Relaxed structures from a DFT study of gaseous MoO2Cl(OMe); name: chloro(methoxo)dioxomolybdenum

They can include metastable forms and fragments. An ion may have rearranged or come apart. Learned potentials proposed many of the starting structures.

The neutral form of MoO2Cl(OMe) (1 C, 1 Cl, 3 H, 1 Mo and 3 O atoms, singlet), relaxed in ωB97X-D3(BJ):
9
pbc="F F F"
Mo -0.656 -1.089 0.662
O 0.032 -2.519 1.173
O -1.496 -1.379 -0.749
Cl -2.074 -0.29 2.234
C 0.843 1.099 -0.717
O 0.664 0.145 0.323
H 0.132 0.924 -1.528
H 1.863 1.011 -1.095
H 0.691 2.098 -0.304

The cation of MoO2Cl(OMe) (1 C, 1 Cl, 3 H, 1 Mo and 3 O atoms, charge +1, doublet), relaxed in ωB97X-D3(BJ):
9
pbc="F F F"
Mo -0.866 -1.024 0.757
O 0.153 -2.319 0.741
O -1.853 -1.189 -0.55
Cl -2.008 -0.879 2.637
C 0.899 1.057 -0.793
O 0.341 0.598 0.355
H 0.637 0.504 -1.694
H 2.002 1.099 -0.606
H 0.697 2.151 -0.846

The anion of MoO2Cl(OMe) (1 C, 1 Cl, 3 H, 1 Mo and 3 O atoms, charge -1, doublet), relaxed in ωB97X-D3(BJ):
9
pbc="F F F"
Mo -0.645 -1.403 0.288
O 0.053 -2.451 1.444
O -1.547 -2.125 -0.972
Cl -1.846 0.364 1.328
C 0.794 1.166 -0.412
O 0.719 -0.23 -0.459
H -0.071 1.642 -0.894
H 1.702 1.492 -0.941
H 0.842 1.544 0.617
